Relaxed surfaces of NiIrGe2 (P21/m)

Miller indices refer to the conventional cell with roughly a = 5.4 Å, b = 3.5 Å, c = 6.1 Å, beta = 90.5°. A slab's termination, or an adsorbate's site, needn't be the most stable one. Unless it was free, the lattice is the bulk crystal's, which may come from another functional.

A (011) slab (12 Ge, 6 Ir and 6 Ni atoms), relaxed in RPBE:
24
Lattice="5.3689 0 0 -0.0156 7.238 0 0 0 22.8089" pbc="T T F"
Ge 4.481 4.527 7.271
Ge 3.756 0.922 7.477
Ni 0.096 2.482 8.21
Ir 2.739 6.044 8.19
Ir 2.786 3.013 8.328
Ni 0.013 6.568 8.368
Ge 1.619 0.902 9.228
Ge 1.048 4.537 9.253
Ge 4.293 2.685 10.307
Ge 3.809 6.33 10.396
Ni 0.011 0.724 11.326
Ir 2.671 4.277 11.302
Ir 2.682 1.101 11.507
Ni 5.342 4.653 11.483
Ge 1.528 6.285 12.413
Ge 1.06 2.692 12.502
Ge 4.305 0.84 13.556
Ge 3.735 4.475 13.581
Ni 5.325 6.047 14.441
Ir 2.568 2.364 14.481
Ni 5.257 2.895 14.598
Ir 2.598 6.571 14.619
Ge 1.597 4.455 15.332
Ge 0.873 0.85 15.538

A (011) slab with H added as an adsorbate (12 Ge, 1 H, 6 Ir and 6 Ni atoms), relaxed in RPBE with the first 14 atoms held:
25
Lattice="5.3689 0 0 -0.0156 7.238 0 0 0 22.8089" pbc="T T F"
Ge 4.481 4.527 6.021
Ge 3.756 0.922 6.227
Ir 2.739 6.044 6.94
Ni 0.096 2.482 6.96
Ir 2.786 3.013 7.078
Ni 0.013 6.568 7.118
Ge 1.619 0.902 7.978
Ge 1.048 4.537 8.003
Ge 4.293 2.685 9.057
Ge 3.809 6.33 9.146
Ni 0.011 0.724 10.076
Ir 2.671 4.277 10.052
Ni 5.342 4.653 10.233
Ir 2.682 1.101 10.257
Ge 1.524 6.291 11.214
Ge 1.062 2.696 11.25
Ge 4.316 0.833 12.281
Ge 3.783 4.459 12.302
Ir 2.607 2.376 13.204
Ni 5.341 6.081 13.297
Ni 5.288 2.847 13.362
Ir 2.654 6.527 13.514
Ge 1.612 4.423 14.128
Ge 0.975 0.879 14.353
H 4.048 6.32 14.487

A (011) slab with H added as an adsorbate (12 Ge, 1 H, 6 Ir and 6 Ni atoms), relaxed in RPBE with the first 14 atoms held:
25
Lattice="5.3689 0 0 -0.0156 7.238 0 0 0 22.8089" pbc="T T F"
Ge 4.481 4.527 6.021
Ge 3.756 0.922 6.227
Ir 2.739 6.044 6.94
Ni 0.096 2.482 6.96
Ir 2.786 3.013 7.078
Ni 0.013 6.568 7.118
Ge 1.619 0.902 7.978
Ge 1.048 4.537 8.003
Ge 4.293 2.685 9.057
Ge 3.809 6.33 9.146
Ni 0.011 0.724 10.076
Ir 2.671 4.277 10.052
Ni 5.342 4.653 10.233
Ir 2.682 1.101 10.257
Ge 1.524 6.289 11.142
Ge 1.065 2.693 11.233
Ge 3.667 4.492 12.35
Ge 4.294 0.877 12.351
Ni 5.305 6.055 13.1
Ir 2.528 2.381 13.256
Ni 5.234 2.941 13.274
Ir 2.574 6.59 13.354
Ge 1.557 4.483 14.084
Ge 0.87 0.855 14.304
H 0.354 0.853 15.776
